Relaxed structures from a DFT study of Al substituting for Ru at the coincidence interface of RuAl(110) with Ta-terminated WC-type TaN(0001)

They can include metastable forms and reference structures, such as a clean host or a free molecule. Learned potentials proposed many of the starting structures, and made any amorphous part.

A periodic cell (Al72N60Ru72Ta80), relaxed in r2SCAN with the first 64 atoms held:
284
Lattice="5.9655 8.4365 0 -11.931 8.4365 0 0.6049 -0.4314 24.0188" pbc="T T T"
Ru -0.198 3.877 0.05
Ru 2.674 3.873 0.046
Ru -9.371 7.977 0.029
Ru 2.785 8.096 0.05
Ru 5.657 8.091 0.046
Ru -6.388 12.195 0.029
Ru -3.021 3.96 0.136
Ru -6.536 7.944 0.085
Ru -0.039 8.178 0.136
Ru -3.553 12.163 0.085
Al -7.869 5.762 0.229
Al -4.887 9.981 0.229
Al 1.196 1.733 0.281
Al -4.742 5.963 0.293
Al 4.179 5.951 0.281
Al -1.648 6.105 0.28
Al -1.759 10.181 0.293
Al 1.334 10.323 0.28
Al -1.744 1.773 0.514
Al 1.239 5.992 0.514
Al -7.832 10.123 0.498
Al -4.849 14.341 0.498
N -7.121 5.087 20.329
N -4.138 9.305 20.329
N 0.288 2.91 20.411
N 2.993 4.179 20.408
N -2.124 4.574 20.388
N 0.577 5.854 20.417
N -4.454 6.329 20.361
N -9.497 6.762 20.38
N 3.271 7.128 20.411
N -1.829 7.568 20.38
N -6.803 8.029 20.374
N 5.976 8.397 20.408
N 0.858 8.792 20.388
N -9.223 9.69 20.395
N 3.56 10.072 20.417
N -1.472 10.547 20.361
N -6.514 10.981 20.38
N 1.154 11.786 20.38
N -3.82 12.247 20.374
N -6.24 13.908 20.395
Ta -5.48 4.962 21.841
Ta -7.744 6.663 21.811
Ta -5.074 7.925 21.828
Ta -2.498 9.18 21.841
Ta -4.761 10.881 21.811
Ta -2.091 12.143 21.828
Ta -0.699 1.495 21.908
Ta 2.005 2.802 21.868
Ta -3.192 3.158 21.86
Ta -0.463 4.375 21.855
Ta 2.284 5.713 21.908
Ta -2.798 6.119 21.855
Ta 4.987 7.02 21.868
Ta -0.21 7.376 21.86
Ta -10.173 8.265 21.854
Ta 2.52 8.593 21.855
Ta -7.499 9.578 21.879
Ta 0.185 10.337 21.855
Ta -7.19 12.484 21.854
Ta -4.517 13.796 21.879
Ru -2.602 7.623 24.012
Ru 0.381 11.841 24.012
Al -4.74 3.864 2.289
Ru -6.282 5.912 2.282
Ru -3.24 5.953 2.318
Al -10.756 7.996 2.34
Al -4.777 8.004 2.271
Al -1.756 8.082 2.286
Ru -6.264 10.094 2.332
Ru -3.3 10.131 2.279
Ru -0.255 10.171 2.315
Al -7.772 12.214 2.339
Al -1.791 12.223 2.269
Ru -3.281 14.311 2.335
Ru -0.247 1.714 2.407
Al -1.717 3.841 2.391
Al 1.211 3.857 2.357
Ru 2.739 5.932 2.411
Ru -0.288 5.967 2.385
Al -7.818 8.008 2.362
Al 1.267 8.058 2.389
Al 4.192 8.076 2.357
Ru -9.308 10.139 2.388
Ru 2.693 10.185 2.384
Al -4.839 12.228 2.363
Ru -6.327 14.358 2.39
Ru -3.266 3.812 4.449
Al -7.753 5.893 4.448
Al -4.762 5.907 4.43
Ru -9.262 8.005 4.441
Ru -6.255 7.997 4.416
Ru -3.266 8.015 4.408
Ru -0.278 8.028 4.448
Al -4.772 10.109 4.439
Al -1.767 10.125 4.41
Ru -6.281 12.224 4.444
Ru -3.271 12.213 4.409
Ru -0.284 12.237 4.411
Al -1.779 1.698 4.505
Al 1.179 1.692 4.522
Ru -0.287 3.818 4.482
Ru 2.691 3.798 4.464
Al -1.779 5.921 4.502
Al 1.212 5.918 4.514
Al 4.171 5.909 4.544
Ru 2.693 8.031 4.486
Ru 5.67 8.007 4.464
Al -7.75 10.107 4.453
Al 1.202 10.14 4.501
Al -4.769 14.323 4.462
Al -4.76 3.77 6.55
Ru -6.261 5.873 6.549
Al -7.754 7.985 6.508
Al -4.769 7.986 6.52
Al -1.763 7.98 6.541
Ru -3.25 10.087 6.509
Al -4.771 12.192 6.503
Al -1.786 12.209 6.528
Ru -0.311 1.683 6.607
Al -1.787 3.795 6.604
Al 1.208 3.787 6.581
Ru -3.279 5.883 6.585
Ru -0.277 5.896 6.624
Ru 2.686 5.888 6.637
Al -10.734 7.997 6.551
Al 1.2 8.007 6.61
Al 4.178 7.995 6.569
Ru -9.238 10.116 6.553
Ru -6.264 10.101 6.558
Ru -0.296 10.101 6.583
Ru 2.698 10.113 6.625
Al -7.749 12.217 6.578
Ru -6.235 14.3 6.592
Ru -3.28 14.308 6.564
Al -4.704 10.044 8.533
Al 1.243 1.656 8.611
Al -4.826 5.831 8.637
Ru -3.256 7.933 8.646
Ru -9.216 7.957 8.64
Al -7.795 10.079 8.605
Al -1.852 10.077 8.636
Ru -3.354 12.192 8.634
Ru -3.294 3.75 8.74
Ru -0.248 3.792 8.722
Ru 2.73 3.781 8.749
Al -7.756 5.84 8.661
Al -1.776 5.84 8.736
Al 4.25 5.882 8.671
Ru -6.295 8.007 8.676
Ru -0.312 7.989 8.75
Ru 2.715 8.014 8.741
Ru 5.659 8.009 8.661
Al 1.183 10.067 8.746
Ru -6.273 12.153 8.748
Ru -0.301 12.157 8.667
Al -4.774 14.318 8.69
Al -1.757 1.699 8.758
Al 1.226 5.915 8.767
Al -4.728 7.776 10.505
Al -10.753 7.926 10.543
Al -1.856 12.17 10.51
Al -1.723 3.752 10.741
Al -7.797 7.919 10.741
Al -4.912 3.59 10.791
Al 1.295 3.947 10.776
Al -1.906 7.812 10.791
Al 1.233 7.992 10.757
Al 4.275 8.138 10.755
Al -6.115 9.957 10.806
Al -4.726 12.284 10.774
Ru 0 1.744 10.892
Ru -3.484 5.699 10.932
Ru 2.978 5.922 10.89
Ru -9.222 9.993 10.883
Ru -0.604 9.993 10.933
Ru -7.694 11.916 10.89
Ru -6.378 5.808 10.976
Ru -0.259 5.893 11.039
Ru -3.521 10.02 10.965
Ru 2.739 10.113 11.035
Ru -6.215 14.343 11.012
Ru -3.277 14.333 10.963
Ta -5.145 7.934 13.133
Ta -10.229 8.294 13.146
Ta -2.14 12.124 13.144
Ta -0.789 1.505 13.202
Ta 1.973 2.752 13.196
Ta -3.103 3.274 13.207
Ta -0.399 4.439 13.207
Ta -5.353 4.969 13.214
Ta 2.186 5.743 13.201
Ta -2.694 6.239 13.211
Ta -7.781 6.591 13.193
Ta 4.931 6.983 13.229
Ta -0.124 7.498 13.211
Ta 2.575 8.671 13.214
Ta -2.399 9.195 13.21
Ta -7.591 9.625 13.153
Ta 0.282 10.441 13.208
Ta -4.841 10.85 13.214
Ta -7.247 12.588 13.209
Ta -4.552 13.798 13.19
N -7.109 5.086 14.643
N -4.426 6.36 14.642
N -9.521 6.743 14.639
N -6.84 8.041 14.618
N -4.141 9.319 14.639
N -9.249 9.688 14.633
N -6.564 10.989 14.648
N -3.855 12.245 14.643
N 0.279 2.902 14.673
N -4.739 3.397 14.704
N 2.969 4.21 14.659
N -2.071 4.644 14.681
N 0.557 5.888 14.681
N 3.254 7.134 14.689
N -1.76 7.624 14.704
N 5.961 8.425 14.656
N 0.907 8.861 14.691
N 3.541 10.105 14.68
N -1.443 10.566 14.652
N -6.255 13.943 14.687
Ta -5.15 7.896 16.049
Ta -0.7 1.524 16.097
Ta 1.985 2.797 16.082
Ta -3.071 3.23 16.098
Ta -0.398 4.477 16.098
Ta -5.446 4.937 16.082
Ta 2.277 5.743 16.1
Ta -2.767 6.197 16.089
Ta -7.834 6.626 16.063
Ta 4.971 7.023 16.099
Ta -0.092 7.448 16.1
Ta -10.234 8.288 16.064
Ta 2.583 8.698 16.104
Ta -2.467 9.157 16.082
Ta -7.543 9.569 16.062
Ta 0.217 10.412 16.092
Ta -4.859 10.844 16.072
Ta -2.162 12.109 16.055
Ta -7.257 12.513 16.089
Ta -4.557 13.787 16.079
N 0.297 2.924 17.539
N -4.763 3.369 17.528
N 2.983 4.201 17.537
N -2.084 4.623 17.534
N -7.141 5.071 17.502
N 0.596 5.879 17.542
N -4.46 6.34 17.51
N -9.531 6.753 17.512
N 3.277 7.143 17.545
N -1.783 7.589 17.528
N -6.84 8.031 17.502
N 5.973 8.422 17.535
N 0.897 8.841 17.538
N -4.161 9.289 17.503
N -9.233 9.693 17.518
N 3.582 10.098 17.542
N -1.477 10.556 17.513
N -6.552 10.966 17.516
N -3.855 12.246 17.509
N -6.249 13.914 17.531
Ta -7.83 6.622 18.939
Ta -5.145 7.886 18.94
Ta -4.848 10.84 18.942
Ta -2.162 12.104 18.943
Ta -0.7 1.513 18.996
Ta 1.992 2.789 18.976
Ta -3.089 3.2 18.976
Ta -0.406 4.466 18.981
Ta -5.452 4.924 18.952
Ta 2.281 5.731 18.997
Ta -2.781 6.167 18.964
Ta 4.976 7.009 18.98
Ta -0.107 7.418 18.977
Ta -10.226 8.291 18.965
Ta 2.577 8.685 18.983
Ta -2.47 9.142 18.953
Ta -7.534 9.568 18.967
Ta 0.202 10.385 18.966
Ta -7.245 12.509 18.97
Ta -4.55 13.787 18.972

A periodic cell (Al72N60Ru72Ta80), relaxed in r2SCAN with the first 64 atoms held:
284
Lattice="5.9655 8.4365 0 -11.931 8.4365 0 0.6049 -0.4314 24.0188" pbc="T T T"
Ru -0.198 3.877 0.05
Ru 2.674 3.873 0.046
Ru -9.371 7.977 0.029
Ru 2.785 8.096 0.05
Ru 5.657 8.091 0.046
Ru -6.388 12.195 0.029
Ru -3.021 3.96 0.136
Ru -6.536 7.944 0.085
Ru -0.039 8.178 0.136
Ru -3.553 12.163 0.085
Al -7.869 5.762 0.229
Al -4.887 9.981 0.229
Al 1.196 1.733 0.281
Al -4.742 5.963 0.293
Al 4.179 5.951 0.281
Al -1.648 6.105 0.28
Al -1.759 10.181 0.293
Al 1.334 10.323 0.28
Al -1.744 1.773 0.514
Al 1.239 5.992 0.514
Al -7.832 10.123 0.498
Al -4.849 14.341 0.498
N -7.121 5.087 20.329
N -4.138 9.305 20.329
N 0.288 2.91 20.411
N 2.993 4.179 20.408
N -2.124 4.574 20.388
N 0.577 5.854 20.417
N -4.454 6.329 20.361
N -9.497 6.762 20.38
N 3.271 7.128 20.411
N -1.829 7.568 20.38
N -6.803 8.029 20.374
N 5.976 8.397 20.408
N 0.858 8.792 20.388
N -9.223 9.69 20.395
N 3.56 10.072 20.417
N -1.472 10.547 20.361
N -6.514 10.981 20.38
N 1.154 11.786 20.38
N -3.82 12.247 20.374
N -6.24 13.908 20.395
Ta -5.48 4.962 21.841
Ta -7.744 6.663 21.811
Ta -5.074 7.925 21.828
Ta -2.498 9.18 21.841
Ta -4.761 10.881 21.811
Ta -2.091 12.143 21.828
Ta -0.699 1.495 21.908
Ta 2.005 2.802 21.868
Ta -3.192 3.158 21.86
Ta -0.463 4.375 21.855
Ta 2.284 5.713 21.908
Ta -2.798 6.119 21.855
Ta 4.987 7.02 21.868
Ta -0.21 7.376 21.86
Ta -10.173 8.265 21.854
Ta 2.52 8.593 21.855
Ta -7.499 9.578 21.879
Ta 0.185 10.337 21.855
Ta -7.19 12.484 21.854
Ta -4.517 13.796 21.879
Ru -2.602 7.623 24.012
Ru 0.381 11.841 24.012
Al -4.739 3.882 2.288
Ru -6.282 5.933 2.282
Ru -3.242 5.973 2.319
Al -10.756 8.018 2.333
Al -4.775 8.023 2.268
Al -1.757 8.1 2.288
Ru -6.263 10.117 2.336
Ru -3.299 10.152 2.282
Ru -0.26 10.192 2.32
Al -7.773 12.236 2.333
Al -1.792 12.242 2.268
Ru -3.28 14.335 2.336
Ru -0.244 1.74 2.41
Al -1.72 3.863 2.389
Al 1.21 3.88 2.356
Ru -0.288 5.99 2.385
Ru 2.739 5.958 2.41
Al -7.817 8.031 2.361
Al 1.263 8.081 2.389
Al 4.193 8.098 2.356
Ru -9.308 10.164 2.39
Ru 2.694 10.208 2.385
Al -4.834 12.249 2.361
Ru -6.326 14.382 2.39
Al -7.75 5.932 4.447
Al -4.767 5.944 4.431
Ru -9.262 8.045 4.436
Ru -6.252 8.038 4.41
Ru -3.272 8.053 4.411
Al -4.767 10.15 4.447
Al -1.785 10.162 4.431
Ru -6.279 12.263 4.435
Ru -3.269 12.256 4.41
Ru -0.289 12.271 4.411
Al -1.776 1.746 4.512
Al 1.191 1.74 4.537
Ru 2.692 3.843 4.459
Ru -3.269 3.852 4.451
Ru -0.288 3.86 4.48
Al -1.783 5.962 4.502
Al 1.207 5.964 4.512
Al 4.174 5.958 4.537
Ru -0.287 8.07 4.451
Ru 2.695 8.078 4.48
Ru 5.675 8.061 4.459
Al -7.752 10.149 4.462
Al 1.2 10.18 4.502
Al -4.769 14.368 4.462
Al -4.767 3.826 6.548
Al -7.75 8.046 6.488
Al -4.77 8.041 6.526
Al -1.784 8.044 6.549
Al -4.768 12.264 6.488
Al -1.788 12.259 6.526
Ru -0.298 1.751 6.621
Al -1.789 3.852 6.603
Al 1.201 3.853 6.567
Ru -6.265 5.928 6.552
Ru -3.286 5.938 6.588
Ru -0.287 5.959 6.625
Ru 2.685 5.969 6.621
Al -10.724 8.07 6.553
Al 1.193 8.071 6.602
Al 4.184 8.072 6.567
Ru -3.283 10.146 6.552
Ru -9.219 10.176 6.582
Ru -6.259 10.154 6.564
Ru -0.303 10.156 6.588
Ru 2.696 10.177 6.625
Al -7.742 12.288 6.552
Ru -6.236 14.394 6.582
Ru -3.276 14.373 6.564
Al -4.839 5.918 8.647
Ru -6.319 8.043 8.623
Ru -9.186 8.052 8.629
Al -1.856 10.136 8.647
Ru -6.204 12.27 8.629
Ru -3.336 12.261 8.623
Al 1.266 1.749 8.664
Ru -3.303 3.831 8.742
Ru -0.263 3.869 8.724
Ru 2.695 3.876 8.669
Al -7.762 5.901 8.673
Al -1.797 5.916 8.748
Al 4.25 5.967 8.664
Ru -3.28 8.004 8.668
Ru -0.321 8.05 8.742
Ru 2.719 8.088 8.724
Ru 5.678 8.094 8.669
Al -4.779 10.119 8.673
Al 1.186 10.134 8.748
Al -7.73 10.198 8.688
Ru -0.297 12.222 8.668
Al -4.747 14.417 8.688
Al -1.763 1.775 8.763
Al 1.22 5.993 8.763
Al -4.844 8.01 10.512
Al -10.687 8.098 10.529
Al -1.861 12.228 10.512
Al -7.704 12.316 10.529
Al -1.767 3.859 10.742
Al -7.74 8.056 10.741
Al 1.216 8.077 10.742
Al -4.758 12.274 10.741
Al -4.888 3.648 10.787
Al 1.335 3.996 10.768
Al -1.906 7.867 10.787
Al 4.318 8.214 10.768
Ru -0.041 1.855 10.914
Ru -3.555 5.836 10.929
Ru 2.942 6.073 10.914
Ru -0.572 10.054 10.929
Ru -6.385 5.859 10.989
Ru -0.228 5.943 11.042
Ru -3.402 10.078 10.989
Ru -9.144 10.197 10.99
Ru -6.267 10.195 10.98
Ru 2.755 10.161 11.042
Ru -6.161 14.416 10.99
Ru -3.285 14.413 10.98
Ta -5.109 7.895 13.149
Ta -2.126 12.114 13.149
Ta -0.804 1.468 13.21
Ta 1.922 2.693 13.209
Ta -3.092 3.264 13.21
Ta -0.413 4.424 13.205
Ta -5.357 4.971 13.222
Ta 2.178 5.686 13.21
Ta -2.686 6.225 13.208
Ta -7.786 6.588 13.181
Ta 4.904 6.911 13.209
Ta -0.109 7.483 13.21
Ta -10.247 8.254 13.151
Ta 2.57 8.642 13.205
Ta -2.374 9.19 13.222
Ta -7.542 9.562 13.176
Ta 0.297 10.444 13.208
Ta -4.804 10.806 13.181
Ta -7.264 12.472 13.151
Ta -4.56 13.78 13.176
N -7.109 5.081 14.648
N -6.834 8.014 14.638
N -4.126 9.299 14.648
N -9.256 9.668 14.648
N -6.55 10.939 14.638
N -3.851 12.233 14.638
N -6.273 13.886 14.647
N -3.567 15.158 14.638
N 0.26 2.882 14.68
N -4.735 3.39 14.71
N 2.962 4.17 14.652
N -2.069 4.629 14.691
N 0.555 5.869 14.684
N -4.415 6.34 14.655
N 3.243 7.101 14.68
N -1.752 7.609 14.71
N 5.945 8.388 14.652
N 0.914 8.847 14.691
N 3.538 10.088 14.683
N -1.432 10.559 14.655
Ta -0.707 1.501 16.098
Ta 1.98 2.775 16.087
Ta -3.071 3.216 16.101
Ta -0.4 4.461 16.1
Ta -5.444 4.926 16.086
Ta 2.276 5.72 16.098
Ta -2.761 6.183 16.094
Ta -7.836 6.609 16.064
Ta 4.963 6.993 16.087
Ta -0.088 7.434 16.101
Ta -5.144 7.881 16.055
Ta -10.243 8.265 16.063
Ta 2.583 8.679 16.1
Ta -2.461 9.145 16.086
Ta -7.548 9.546 16.069
Ta 0.222 10.401 16.094
Ta -4.854 10.828 16.064
Ta -2.161 12.1 16.055
Ta -7.261 12.483 16.063
Ta -4.565 13.764 16.069
N 0.294 2.91 17.541
N 2.985 4.185 17.533
N -2.084 4.613 17.538
N -7.141 5.062 17.504
N 0.597 5.867 17.543
N -4.457 6.33 17.515
N 3.277 7.128 17.541
N -1.78 7.579 17.531
N -6.838 8.018 17.505
N 5.968 8.404 17.533
N 0.899 8.831 17.538
N -4.159 9.28 17.504
N -9.237 9.677 17.521
N 3.579 10.085 17.543
N -1.474 10.548 17.515
N -6.552 10.956 17.511
N 1.203 11.797 17.531
N -3.856 12.236 17.505
N -6.254 13.895 17.521
N -3.569 15.174 17.511
Ta -7.831 6.616 18.939
Ta -5.145 7.881 18.942
Ta -4.849 10.834 18.939
Ta -2.162 12.099 18.942
Ta -0.701 1.505 18.996
Ta 1.992 2.781 18.976
Ta -3.088 3.194 18.977
Ta -0.405 4.459 18.982
Ta -5.451 4.919 18.954
Ta 2.282 5.724 18.996
Ta -2.78 6.162 18.966
Ta 4.975 7 18.976
Ta -0.106 7.413 18.977
Ta -10.229 8.283 18.964
Ta 2.577 8.678 18.983
Ta -2.469 9.137 18.953
Ta -7.535 9.562 18.968
Ta 0.203 10.381 18.966
Ta -7.246 12.501 18.964
Ta -4.552 13.78 18.968

A slab (Al73N60Ru71Ta80), relaxed in r2SCAN with the first 64 atoms held:
284
Lattice="5.9655 8.4365 0 -11.931 8.4365 0 0 0 34.61" pbc="T T F"
N -7.121 5.087 13.635
N -4.138 9.305 13.635
N 0.288 2.91 13.717
N -2.124 4.574 13.695
N 0.577 5.854 13.723
N -4.454 6.329 13.667
N -9.497 6.762 13.686
N 3.271 7.128 13.717
N -1.829 7.568 13.686
N -6.803 8.029 13.68
N 0.858 8.792 13.695
N -9.223 9.69 13.701
N 3.56 10.072 13.723
N -1.472 10.547 13.667
N -6.514 10.981 13.686
N 1.154 11.786 13.686
N -3.82 12.247 13.68
N -8.938 12.615 13.714
N -6.24 13.908 13.701
N -5.955 16.833 13.714
Ta -5.48 4.962 15.148
Ta -7.744 6.663 15.117
Ta -5.074 7.925 15.134
Ta -2.498 9.18 15.148
Ta -4.761 10.881 15.117
Ta -2.091 12.143 15.134
Ta -0.699 1.495 15.214
Ta -3.192 3.158 15.166
Ta -0.463 4.375 15.161
Ta 2.284 5.713 15.214
Ta -2.798 6.119 15.161
Ta -0.21 7.376 15.166
Ta -10.173 8.265 15.16
Ta 2.52 8.593 15.161
Ta -7.499 9.578 15.185
Ta 0.185 10.337 15.161
Ta -9.926 11.238 15.174
Ta -7.19 12.484 15.16
Ta -4.517 13.796 15.185
Ta -6.944 15.456 15.174
Ru -2.602 7.623 17.318
Ru 0.381 11.841 17.318
Ru 0.407 3.446 17.375
Ru -8.766 7.546 17.354
Ru -5.931 7.513 17.41
Ru 3.39 7.664 17.375
Ru -2.948 11.731 17.41
Ru -5.783 11.764 17.354
Ru -8.652 11.877 17.371
Ru -5.669 16.095 17.371
Ru -2.416 3.528 17.461
Ru 0.566 7.746 17.461
Al -7.264 5.331 17.554
Al -4.137 5.532 17.618
Al -1.043 5.674 17.604
Al -4.282 9.549 17.554
Al -10.13 9.738 17.606
Al -1.155 9.75 17.618
Al 1.939 9.892 17.604
Al -7.148 13.956 17.606
Al -1.139 1.342 17.839
Al 1.844 5.56 17.839
Al -7.227 9.692 17.823
Al -4.244 13.91 17.823
Ta -0.691 1.522 6.522
Ta -3.074 3.207 6.514
Ta -0.391 4.473 6.52
Ta -5.459 4.899 6.502
Ta 2.291 5.741 6.522
Ta -2.775 6.161 6.507
Ta -7.848 6.593 6.502
Ta -0.091 7.425 6.514
Ta -5.162 7.855 6.5
Ta -10.237 8.279 6.515
Ta 2.591 8.691 6.52
Ta -2.476 9.117 6.502
Ta -7.552 9.546 6.509
Ta 0.208 10.379 6.507
Ta -4.865 10.811 6.502
Ta -9.939 11.228 6.52
Ta -2.179 12.074 6.5
Ta -7.254 12.497 6.515
Ta -4.569 13.764 6.509
Ta -6.956 15.446 6.52
N 0.303 2.928 7.991
N -2.081 4.614 7.983
N 0.602 5.879 7.989
N -4.464 6.308 7.97
N 3.286 7.146 7.991
N -1.781 7.57 7.975
N -6.851 8.002 7.971
N 0.902 8.832 7.983
N -4.166 9.265 7.968
N -9.24 9.685 7.984
N 3.585 10.097 7.989
N -1.481 10.527 7.97
N -6.555 10.953 7.977
N 1.202 11.788 7.975
N -3.868 12.22 7.971
N -8.944 12.634 7.989
N -1.183 13.483 7.968
N -6.258 13.903 7.984
N -3.572 15.171 7.977
N -5.961 16.852 7.989
Ta -0.691 1.524 9.401
Ta -3.075 3.209 9.39
Ta -0.392 4.474 9.397
Ta -5.456 4.905 9.374
Ta 2.292 5.742 9.4
Ta -2.774 6.166 9.381
Ta -7.841 6.6 9.374
Ta -0.092 7.428 9.39
Ta -5.157 7.863 9.372
Ta -10.232 8.282 9.391
Ta 2.59 8.692 9.397
Ta -2.473 9.124 9.374
Ta -7.545 9.551 9.384
Ta 0.209 10.384 9.381
Ta -4.859 10.818 9.374
Ta -9.936 11.23 9.397
Ta -2.174 12.081 9.372
Ta -7.249 12.5 9.391
Ta -4.562 13.769 9.384
Ta -6.953 15.448 9.397
N 0.299 2.922 10.847
N -2.087 4.61 10.834
N -7.142 5.055 10.811
N 0.6 5.873 10.843
N -4.462 6.313 10.817
N 3.282 7.14 10.847
N -1.784 7.57 10.825
N -6.844 8.014 10.819
N 0.896 8.828 10.834
N -4.16 9.273 10.811
N -9.232 9.688 10.838
N 3.583 10.091 10.843
N -1.479 10.532 10.817
N -6.551 10.957 10.827
N 1.199 11.788 10.825
N -3.861 12.232 10.819
N -8.943 12.635 10.845
N -6.249 13.906 10.838
N -3.568 15.175 10.827
N -5.96 16.853 10.845
Ta -7.831 6.614 12.25
Ta -4.848 10.832 12.25
Ta -0.7 1.511 12.303
Ta -3.09 3.194 12.278
Ta -0.406 4.463 12.286
Ta -5.453 4.913 12.256
Ta 2.282 5.729 12.303
Ta -2.781 6.159 12.267
Ta -0.107 7.413 12.278
Ta -5.145 7.876 12.25
Ta -10.227 8.287 12.277
Ta 2.577 8.681 12.286
Ta -2.47 9.131 12.256
Ta -7.533 9.563 12.28
Ta 0.201 10.377 12.267
Ta -9.938 11.224 12.286
Ta -2.162 12.094 12.25
Ta -7.244 12.506 12.277
Ta -4.55 13.781 12.28
Ta -6.955 15.442 12.286
Al -4.136 3.45 19.609
Ru -5.68 5.505 19.608
Ru -2.642 5.544 19.634
Al -4.175 7.595 19.599
Al -1.157 7.669 19.608
Ru -2.698 9.725 19.604
Ru 0.341 9.763 19.635
Al -1.194 11.813 19.601
Ru 0.362 1.298 19.727
Al -1.114 3.428 19.714
Al 1.817 3.439 19.679
Ru 3.348 5.518 19.732
Ru 0.318 5.555 19.704
Al -10.143 7.585 19.672
Al -7.214 7.597 19.697
Al 1.871 7.647 19.715
Al 4.799 7.659 19.682
Ru -8.697 9.726 19.715
Ru -5.662 9.684 19.663
Ru 3.3 9.772 19.701
Al -7.16 11.802 19.672
Al -4.231 11.816 19.7
Ru -5.716 13.945 19.721
Ru -2.68 13.901 19.667
Al -4.157 5.519 21.747
Ru -2.668 7.635 21.737
Al -1.181 9.739 21.741
Ru 0.317 11.849 21.737
Al -1.165 1.308 21.811
Ru -2.672 3.412 21.768
Ru 0.325 3.422 21.8
Al -7.154 5.5 21.77
Al -1.194 5.526 21.8
Al 1.828 5.529 21.808
Ru -8.651 7.607 21.791
Ru -5.654 7.61 21.759
Ru 0.308 7.634 21.767
Ru 3.308 7.642 21.806
Al -7.148 9.716 21.792
Al -4.162 9.721 21.772
Al 1.795 9.744 21.797
Ru -8.635 11.836 21.796
Ru -5.669 11.829 21.792
Ru -2.674 11.827 21.765
Al -4.166 13.933 21.806
Ru -5.651 16.05 21.798
Al -10.136 9.73 21.851
Al -7.152 13.951 21.867
Ru 0.301 1.291 23.928
Al -4.162 3.407 23.872
Al -1.185 3.413 23.892
Al 1.803 3.396 23.908
Ru -5.668 5.515 23.865
Ru -2.679 5.517 23.898
Ru 0.331 5.519 23.887
Al -10.129 7.619 23.906
Al -7.139 7.622 23.882
Al -4.156 7.623 23.866
Al -1.192 7.622 23.871
Al 1.798 7.634 23.889
Al 4.788 7.617 23.912
Ru -8.63 9.725 23.914
Ru -5.648 9.732 23.896
Ru -2.669 9.737 23.879
Ru 0.301 9.734 23.887
Ru 3.298 9.733 23.904
Al -7.151 11.839 23.906
Al -4.158 11.838 23.887
Al -1.174 11.84 23.863
Ru -5.647 13.944 23.941
Ru -2.666 13.947 23.919
Ru 3.283 5.513 23.951
Al -4.212 5.515 25.91
Al -1.137 5.513 25.916
Al -1.191 1.28 26.028
Ru -2.669 3.437 26.046
Ru 0.298 3.388 25.997
Al -7.104 5.516 26.032
Ru -8.621 7.618 25.99
Ru -5.641 7.636 25.979
Ru -2.68 7.595 26.031
Ru 0.293 7.63 25.975
Ru 3.28 7.615 25.994
Al -10.121 9.724 26.01
Al -7.145 9.735 26
Al -4.157 9.745 26.003
Al -1.186 9.737 25.992
Al 1.801 9.726 25.998
Ru -8.647 11.84 26.001
Ru -5.655 11.843 25.992
Ru -2.659 11.845 25.976
Ru 0.322 11.835 25.966
Al -4.145 13.947 26.046
Ru -5.649 16.052 26.003
Al 1.755 5.508 26.057
Al -7.156 13.949 26.056
Ru 0.355 1.223 28.108
Al -1.133 3.239 28.094
Al -4.202 3.291 28.069
Al 1.762 3.415 28.086
Ru -5.435 5.524 28.119
Ru 0.084 5.497 28.131
Ru 3.236 5.517 28.129
Al -10.082 7.577 28.081
Al -7.101 7.602 28.073
Al 1.73 7.571 28.081
Al 4.781 7.586 28.092
Al -1.156 7.725 28.068
Al -4.212 7.777 28.081
Ru -8.63 9.727 28.096
Ru 0.305 9.728 28.096
Ru 3.269 9.656 28.106
Ru -5.693 9.794 28.095
Ru -2.655 9.8 28.091
Al -7.181 11.883 28.083
Al -4.156 11.871 28.079
Al -1.115 11.885 28.07
Ru -5.648 13.946 28.125
Ru -2.61 13.939 28.115
Al -2.676 5.507 28.197
